Relaxed structures: P63/mmc Ti(0001) on Pm-3m YB6(111)

4 cells of Ti(0001) on 1 of YB6(111), with [1-210] along [10-1]; the film is strained by −1.4% and −1.4% in the plane and +0.9% along its normal. The learned potential PET-MAD placed the film on the substrate, for up to three pairs of terminations. DFT then relaxed up to 6 Å on each side of the interface, with the rest of the substrate held and the rest of the film rigid, and the same atoms of each slab alone.

The interface (B30Ti20Y5), relaxed in r2SCAN+rVV10:
55
Lattice="5.7783 0 0 -2.8891 5.0042 0 0 0 34.56" pbc="T T F"
B 0.805 0.461 6.597
B 4.979 0.457 6.603
B 2.894 4.079 6.6
Y -0.009 3.337 7.185
B 2.036 1.175 7.326
B 3.747 1.173 7.327
B 2.892 2.652 7.325
B 2.888 0.673 8.782
B 2.029 2.165 8.78
B 3.75 2.163 8.783
Y 0.002 0.001 9.279
B -0.88 2.828 9.72
B 0.878 2.829 9.719
B -0.002 4.349 9.72
B 0.001 2.334 11.129
B -0.866 3.837 11.129
B 0.868 3.836 11.128
Y 2.889 1.668 11.584
B 0.001 1.003 12.074
B -2.019 4.502 12.075
B 2.021 4.501 12.074
B 0.874 0.503 13.494
B 4.906 0.503 13.492
B 2.89 3.995 13.494
Y 0.006 3.333 14.357
B 2.017 1.162 14.463
B 3.764 1.163 14.462
B 2.891 2.676 14.463
B 2.892 0.625 15.886
B 1.99 2.187 15.886
B 3.794 2.188 15.886
Y -2.885 5.002 16.176
B -0.888 2.819 16.994
B 0.894 2.821 16.992
B 0.004 4.364 16.994
Ti 2.892 1.667 18.046
Ti 0.002 1.702 18.907
Ti -1.408 4.149 18.91
Ti 1.417 4.152 18.908
Ti 1.491 0.858 21.05
Ti 4.298 0.856 21.048
Ti 2.893 3.287 21.051
Ti 0.007 3.334 21.213
Ti 0.003 1.668 23.429
Ti 2.892 1.668 23.429
Ti -1.442 4.17 23.429
Ti 1.448 4.17 23.429
Ti 1.448 0.833 25.81
Ti 4.337 0.833 25.81
Ti 0.003 3.335 25.81
Ti 2.892 3.335 25.81
Ti -0.003 1.661 27.999
Ti 2.886 1.661 27.999
Ti -1.447 4.163 27.999
Ti 1.442 4.163 27.999

The strained slab of P63/mmc Ti(0001) alone (Ti20), relaxed in r2SCAN+rVV10:
20
Lattice="5.7783 0 0 -2.8891 5.0042 0 0 0 22.4" pbc="T T F"
Ti -0.006 1.679 6.636
Ti 2.884 1.679 6.636
Ti -1.45 4.181 6.636
Ti 1.439 4.181 6.636
Ti 1.449 0.84 8.807
Ti 4.338 0.84 8.807
Ti 0.005 3.342 8.807
Ti 2.894 3.342 8.807
Ti 0.007 1.672 11.196
Ti 2.897 1.672 11.196
Ti -1.437 4.174 11.196
Ti 1.452 4.174 11.196
Ti 1.452 0.837 13.577
Ti 4.341 0.837 13.577
Ti 0.007 3.339 13.577
Ti 2.897 3.339 13.577
Ti 0.002 1.665 15.765
Ti 2.891 1.665 15.765
Ti -1.443 4.167 15.765
Ti 1.446 4.167 15.765
